Relaxed surfaces of GePt2 (I4/mmm)

Miller indices refer to the conventional cell with roughly a = 4.1 Å, c = 6.2 Å. A slab's termination, or an adsorbate's site, needn't be the most stable one. Unless it was free, the lattice is the bulk crystal's, which may come from another functional.

A (001) slab with H added as an adsorbate (Ge6HPt12), relaxed in RPBE with the first 11 atoms held:
19
Lattice="5.6897 0 0 0 5.6897 0 0 0 23.8952" pbc="T T F"
Ge 0 0 6.099
Pt 1.464 1.464 7.505
Pt 4.225 1.464 7.505
Pt 1.464 4.225 7.505
Pt 4.225 4.225 7.505
Ge 2.845 0 9.064
Ge 0 2.845 9.06
Pt 1.422 1.422 10.698
Pt 4.268 1.422 10.698
Pt 1.422 4.267 10.698
Pt 4.268 4.267 10.698
Ge 5.689 0.001 12.335
Ge 2.846 2.844 12.332
Pt 1.442 1.402 13.921
Pt 4.246 1.401 13.921
Pt 1.441 4.288 13.919
Pt 4.247 4.289 13.921
H 2.827 5.678 14.232
Ge 5.688 2.845 15.406

A (001) slab with H added as an adsorbate (Ge6HPt12), relaxed in RPBE with the first 11 atoms held:
19
Lattice="5.6897 0 0 0 5.6897 0 0 0 23.8952" pbc="T T F"
Ge 0 0 6.099
Pt 1.464 1.464 7.505
Pt 4.225 1.464 7.505
Pt 1.464 4.225 7.505
Pt 4.225 4.225 7.505
Ge 2.845 0 9.064
Ge 0 2.845 9.06
Pt 1.422 1.422 10.698
Pt 4.268 1.422 10.698
Pt 1.422 4.267 10.698
Pt 4.268 4.267 10.698
Ge 0.005 0 12.338
Ge 2.871 2.845 12.319
Pt 1.456 1.428 13.928
Pt 4.247 1.395 13.895
Pt 1.456 4.262 13.928
Pt 4.247 4.295 13.896
H 2.15 0.001 14.682
Ge 5.644 2.844 15.395

A (001) slab with H added as an adsorbate (Ge6HPt12), relaxed in RPBE with the first 11 atoms held:
19
Lattice="5.6897 0 0 0 5.6897 0 0 0 23.8952" pbc="T T F"
Ge 0 0 6.099
Pt 1.464 1.464 7.505
Pt 4.225 1.464 7.505
Pt 1.464 4.225 7.505
Pt 4.225 4.225 7.505
Ge 2.845 0 9.064
Ge 0 2.845 9.06
Pt 1.422 1.422 10.698
Pt 4.268 1.422 10.698
Pt 1.422 4.267 10.698
Pt 4.268 4.267 10.698
Ge 0 0 12.339
Ge 2.845 2.845 12.343
Pt 1.48 1.363 13.913
Pt 4.21 1.363 13.913
Pt 1.48 4.327 13.913
Pt 4.21 4.327 13.913
Ge 0 2.845 15.216
H 0 2.845 16.771

A (001) slab with CO added as an adsorbate (CGe6OPt12), relaxed in RPBE with the first 11 atoms held:
20
Lattice="5.6897 0 0 0 5.6897 0 0 0 23.8952" pbc="T T F"
Ge 0 0 6.099
Pt 1.464 1.464 7.505
Pt 4.225 1.464 7.505
Pt 1.464 4.225 7.505
Pt 4.225 4.225 7.505
Ge 2.845 0 9.064
Ge 0 2.845 9.06
Pt 1.422 1.422 10.698
Pt 4.268 1.422 10.698
Pt 1.422 4.267 10.698
Pt 4.268 4.267 10.698
Ge 0 0.033 12.308
Ge 2.845 2.851 12.309
Pt 1.446 1.41 13.866
Pt 4.243 1.409 13.867
Pt 1.428 4.293 14.029
Pt 4.264 4.291 14.03
C 2.847 4.789 15.411
Ge 0.001 2.674 15.487
O 2.845 5.057 16.559

A (001) slab with CO added as an adsorbate (CGe6OPt12), relaxed in RPBE with the first 11 atoms held:
20
Lattice="5.6897 0 0 0 5.6897 0 0 0 23.8952" pbc="T T F"
Ge 0 0 6.099
Pt 1.464 1.464 7.505
Pt 4.225 1.464 7.505
Pt 1.464 4.225 7.505
Pt 4.225 4.225 7.505
Ge 2.845 0 9.064
Ge 0 2.845 9.06
Pt 1.422 1.422 10.698
Pt 4.268 1.422 10.698
Pt 1.422 4.267 10.698
Pt 4.268 4.267 10.698
Ge 0 0 12.321
Ge 2.844 2.845 12.317
Pt 1.438 1.407 13.962
Pt 4.25 1.407 13.965
Pt 1.438 4.282 13.962
Pt 4.251 4.281 13.965
C 2.851 5.688 15.047
Ge 0.002 2.844 15.514
O 2.847 5.688 16.25
